Relaxed structures from a DFT study of one Pt atom on free-standing monolayer 1T-TiS2 with one S vacancy in the upper face

They can include metastable forms and reference structures, such as a clean host or a free molecule. Learned potentials proposed many of the starting structures, and made any amorphous part.

A slab (PtS31Ti16), relaxed in r2SCAN+rVV10:
48
Lattice="13.645 0 0 -6.8225 11.8169 0 0 0 17" pbc="T T F"
S 10.135 2.029 6.79
S 8.472 4.942 6.84
S -1.792 4.987 6.836
S 6.787 7.759 6.795
S 0.032 1.957 6.944
S 6.812 1.956 6.883
S 5.083 4.907 6.939
S 3.379 7.836 6.945
S -3.418 7.893 6.899
S 0.007 7.874 6.923
S -1.721 10.837 6.911
S 1.713 10.813 6.892
S 3.463 2.045 6.969
S 5.164 10.884 6.97
S 1.709 4.864 7.057
S -5.189 10.951 7.052
Ti 11.751 1.179 8.119
Ti 6.807 9.545 8.109
Ti -0.176 4.089 8.17
Ti 5.202 0.927 8.333
Ti 8.463 0.963 8.302
Ti 6.834 3.951 8.325
Ti 10.129 3.994 8.276
Ti 8.551 6.82 8.317
Ti -1.772 6.996 8.334
Ti 0.015 9.8 8.294
Ti -3.485 9.905 8.315
Ti 3.433 9.874 8.303
Ti 1.891 1.187 8.374
Ti 5.039 6.816 8.368
Ti 1.687 6.891 8.389
Ti 3.533 3.94 8.491
S 10.278 0.045 9.661
S 8.487 2.944 9.704
S -0.059 5.87 9.728
S 6.83 5.901 9.73
S 10.207 5.946 9.732
S -1.706 8.876 9.738
S 1.703 8.891 9.744
S 5.175 8.902 9.687
S 8.445 8.885 9.678
S 0.032 11.803 9.746
S 5.246 2.92 9.783
S 11.64 2.944 9.785
S 3.4 5.959 9.833
S -3.349 11.77 9.755
Pt 0.13 2.336 10.045
S 2.292 2.721 10.21

A slab (PtS31Ti16, net moment 1 μB), relaxed in r2SCAN+rVV10:
48
Lattice="13.645 0 0 -6.8225 11.8169 0 0 0 17" pbc="T T F"
S -0.01 2.247 6.924
S -4.844 10.692 6.916
S 4.858 10.706 6.936
S 3.591 2.081 7.006
S 10.056 2.083 7.012
S 6.825 7.689 7.023
Pt -6.806 11.804 6.992
S 6.824 2.015 7.182
S 5.139 4.927 7.203
S 8.513 4.926 7.211
S -1.744 4.989 7.208
S 1.74 4.99 7.2
S -3.37 7.817 7.217
S 3.369 7.824 7.214
S -1.619 10.817 7.206
S 1.627 10.819 7.207
S -0.001 7.878 7.251
Ti 11.634 1.125 8.248
Ti 2.012 1.134 8.252
Ti 6.815 9.534 8.261
Ti -0.004 3.947 8.531
Ti 5.217 0.983 8.602
Ti 8.431 0.978 8.606
Ti 3.438 4.014 8.611
Ti 10.209 4.011 8.622
Ti 5.052 6.839 8.624
Ti 8.594 6.844 8.634
Ti 1.676 6.902 8.648
Ti -3.372 9.85 8.56
Ti 3.365 9.85 8.567
Ti 6.825 3.942 8.702
Ti -1.672 6.907 8.656
Ti 0 9.852 8.688
S 3.308 0.048 9.874
S 10.329 0.051 9.881
S 1.702 2.842 9.852
S 11.936 2.835 9.857
S 5.209 8.925 9.864
S 8.424 8.935 9.863
S 5.1 2.95 10.024
S 8.535 2.95 10.032
S -0.003 5.858 10.045
S 6.816 5.93 10.028
S 6.814 0.002 10.084
S 3.419 5.899 10.07
S 10.215 5.899 10.077
S -1.752 8.88 10.057
S 1.745 8.879 10.057

A slab (PtS31Ti16), relaxed in r2SCAN+rVV10:
48
Lattice="13.645 0 0 -6.8225 11.8169 0 0 0 17" pbc="T T F"
S -0.002 1.989 7.037
S -5.106 10.824 7.039
S 5.099 10.824 7.038
S 3.445 1.99 7.103
S 10.195 1.992 7.102
S -1.728 4.928 7.111
S 1.722 4.927 7.11
S 5.122 4.92 7.149
S 6.821 7.838 7.104
S -3.422 7.863 7.112
S -0.003 7.88 7.112
S 3.418 7.863 7.111
S -1.698 10.849 7.112
S 1.691 10.85 7.112
S 6.82 1.981 7.15
S 8.517 4.922 7.151
Ti 1.705 0.987 8.428
Ti 11.935 0.989 8.424
Ti 6.823 9.845 8.431
Ti 5.105 0.982 8.546
Ti 8.529 0.983 8.547
Ti 0.003 3.941 8.473
Ti 3.411 3.938 8.546
Ti 10.239 3.934 8.545
Ti -1.707 6.894 8.523
Ti 1.702 6.898 8.519
Ti 5.118 6.896 8.546
Ti 8.521 6.891 8.548
Ti -3.414 9.843 8.475
Ti 0 9.847 8.522
Ti 3.414 9.85 8.473
Ti 6.823 3.932 8.558
S -1.681 2.921 9.901
S 1.673 2.922 9.9
S -3.405 5.913 9.941
S -0.002 5.898 9.911
S 3.401 5.915 9.939
S -5.135 8.907 9.902
S -1.72 8.87 9.913
S 1.713 8.869 9.911
S 5.129 8.906 9.901
S -3.458 11.813 9.902
S -0.003 11.809 9.941
S 3.453 11.812 9.9
Pt 13.639 0.005 9.963
S 5.102 2.95 9.958
S 8.536 2.949 9.958
S 6.82 5.923 9.958

A slab (PtS31Ti16, net moment 1 μB), relaxed in r2SCAN+rVV10:
48
Lattice="13.645 0 0 -6.8225 11.8169 0 0 0 17" pbc="T T F"
S -0.019 2.259 6.934
S -4.86 10.668 6.918
S 4.871 10.704 6.925
S 3.577 2.064 7.024
S 10.048 2.069 7.011
S 6.817 7.669 7.006
Pt -6.803 11.811 6.991
S 6.813 1.984 7.211
S 5.127 4.906 7.203
S 8.491 4.902 7.182
S -1.733 5 7.206
S 1.733 4.989 7.213
S -3.355 7.813 7.206
S 3.373 7.817 7.202
S 0 7.881 7.25
S -1.631 10.829 7.217
S 1.631 10.834 7.209
Ti 11.665 1.179 8.247
Ti 1.974 1.149 8.261
Ti 6.847 9.511 8.252
Ti 3.401 9.848 8.534
Ti 5.195 0.956 8.636
Ti 8.453 0.97 8.623
Ti -0.024 3.977 8.566
Ti 3.426 4.024 8.624
Ti 10.19 4.026 8.604
Ti 5.065 6.835 8.613
Ti 8.58 6.811 8.601
Ti 1.683 6.916 8.648
Ti -3.393 9.815 8.562
Ti 6.821 3.937 8.702
Ti -1.709 6.891 8.686
Ti 0.003 9.813 8.656
S 3.297 0.056 9.864
S 10.337 0.064 9.858
S 1.698 2.844 9.864
S 11.944 2.847 9.879
S 5.214 8.923 9.852
S 8.435 8.928 9.875
S 5.096 2.951 10.029
S 8.537 2.954 10.032
S 6.819 5.928 10.024
S 1.748 8.891 10.045
S 6.822 0.022 10.079
S -3.417 5.916 10.082
S 0.005 5.867 10.055
S 3.423 5.907 10.071
S -1.744 8.895 10.058
